Relaxed surfaces of Sc4GeTe3 (Cmmm)

Miller indices refer to the conventional cell with roughly a = 8.3 Å, b = 11.6 Å, c = 4.1 Å. A slab's termination, or an adsorbate's site, needn't be the most stable one. Unless it was free, the lattice is the bulk crystal's, which may come from another functional.

A (201) slab with H added as an adsorbate (3 Ge, 1 H, 12 Sc and 9 Te atoms), relaxed in RPBE with the first 15 atoms held:
25
Lattice="8.3137 0 0 -0.0087 8.3137 0 0 0 21.1252" pbc="T T F"
Te 5.182 1.027 6.131
Te 1.022 5.183 6.131
Te 1.023 1.024 6.262
Ge 5.175 5.18 6.332
Sc 7.096 3.262 6.523
Sc 3.254 7.099 6.523
Sc 7.086 7.094 6.525
Sc 3.221 3.224 6.679
Sc 5.056 5.061 9.229
Sc 5.052 1.214 9.313
Ge 3.13 3.133 9.313
Te 7.287 3.133 9.313
Sc 1.208 5.053 9.313
Te 3.126 7.29 9.313
Te 7.283 7.29 9.313
Sc 1.194 1.202 9.379
Sc 3.062 3.029 11.956
Sc 3.013 7.457 12.103
Sc 7.497 7.458 12.103
Ge 1.11 1.053 12.242
Te 5.21 5.266 12.301
Te 5.224 1.045 12.449
Sc 7.45 3.02 12.373
Te 1.112 5.245 12.448
H 7.329 3.167 14.185

A (201) slab with H added as an adsorbate (3 Ge, 1 H, 12 Sc and 9 Te atoms), relaxed in RPBE with the first 15 atoms held:
25
Lattice="8.3137 0 0 -0.0087 8.3137 0 0 0 21.1252" pbc="T T F"
Te 5.182 1.027 6.131
Te 1.022 5.183 6.131
Te 1.023 1.024 6.262
Ge 5.175 5.18 6.332
Sc 7.096 3.262 6.523
Sc 3.254 7.099 6.523
Sc 7.086 7.094 6.525
Sc 3.221 3.224 6.679
Sc 5.056 5.061 9.229
Sc 5.052 1.214 9.313
Ge 3.13 3.133 9.313
Te 7.287 3.133 9.313
Sc 1.208 5.053 9.313
Te 3.126 7.29 9.313
Te 7.283 7.29 9.313
Sc 1.175 1.2 9.409
H 2.083 5.171 11.082
Sc 2.665 3.335 11.95
Sc 2.512 6.891 12.088
Ge 0.978 0.989 12.235
Sc 7.362 2.902 12.173
Sc 7.309 7.45 12.171
Te 5.06 5.203 12.317
Te 5.031 1.049 12.376
Te 0.597 5.147 13.529

A (201) slab with H added as an adsorbate (3 Ge, 1 H, 12 Sc and 9 Te atoms), relaxed in RPBE with the first 15 atoms held:
25
Lattice="8.3137 0 0 -0.0087 8.3137 0 0 0 21.1252" pbc="T T F"
Te 5.182 1.027 6.131
Te 1.022 5.183 6.131
Te 1.023 1.024 6.262
Ge 5.175 5.18 6.332
Sc 7.096 3.262 6.523
Sc 3.254 7.099 6.523
Sc 7.086 7.094 6.525
Sc 3.221 3.224 6.679
Sc 5.056 5.061 9.229
Sc 5.052 1.214 9.313
Ge 3.13 3.133 9.313
Te 7.287 3.133 9.313
Sc 1.208 5.053 9.313
Te 3.126 7.29 9.313
Te 7.283 7.29 9.313
Sc 1.194 1.187 9.356
Sc 3.173 3.078 11.941
Ge 1.065 1.371 12.147
Sc 7.278 3.039 12.092
Sc 2.788 7.517 12.141
Sc 7.663 7.538 12.144
Te 1.056 5.112 12.414
Te 5.223 5.317 12.357
Te 5.215 0.971 12.472
H 1.075 7.967 13.085

A (201) slab with OH added as an adsorbate (3 Ge, 1 H, 1 O, 12 Sc and 9 Te atoms), relaxed in RPBE with the first 15 atoms held:
26
Lattice="8.3137 0 0 -0.0087 8.3137 0 0 0 21.1252" pbc="T T F"
Te 5.182 1.027 6.131
Te 1.022 5.183 6.131
Te 1.023 1.024 6.262
Ge 5.175 5.18 6.332
Sc 7.096 3.262 6.523
Sc 3.254 7.099 6.523
Sc 7.086 7.094 6.525
Sc 3.221 3.224 6.679
Sc 5.056 5.061 9.229
Sc 5.052 1.214 9.313
Ge 3.13 3.133 9.313
Te 7.287 3.133 9.313
Sc 1.208 5.053 9.313
Te 3.126 7.29 9.313
Te 7.283 7.29 9.313
Sc 1.192 1.207 9.378
Sc 3.067 3.025 11.947
Sc 3.001 7.473 12.105
Sc 7.499 7.456 12.091
Ge 1.106 1.061 12.26
Te 5.216 5.26 12.311
Te 5.23 1.047 12.411
Te 1.112 5.244 12.412
Sc 7.467 3.006 12.761
O 7.433 3.051 14.631
H 7.859 2.687 15.417

A (201) slab (3 Ge, 12 Sc and 9 Te atoms), relaxed in RPBE with the first 15 atoms held:
24
Lattice="8.3137 0 0 -0.0087 8.3137 0 0 0 21.1252" pbc="T T F"
Te 5.182 1.027 6.131
Te 1.022 5.183 6.131
Te 1.023 1.024 6.262
Ge 5.175 5.18 6.332
Sc 7.096 3.262 6.523
Sc 3.254 7.099 6.523
Sc 7.086 7.094 6.525
Sc 3.221 3.224 6.679
Sc 5.056 5.061 9.229
Sc 5.052 1.214 9.313
Ge 3.13 3.133 9.313
Te 7.287 3.133 9.313
Sc 1.208 5.053 9.313
Te 3.126 7.29 9.313
Te 7.283 7.29 9.313
Sc 1.207 1.207 9.396
Sc 3.045 3.046 11.948
Sc 7.492 3.006 12.1
Sc 3.011 7.481 12.103
Sc 7.489 7.491 12.1
Ge 1.095 1.086 12.295
Te 5.247 5.248 12.367
Te 5.249 1.09 12.495
Te 1.086 5.244 12.495
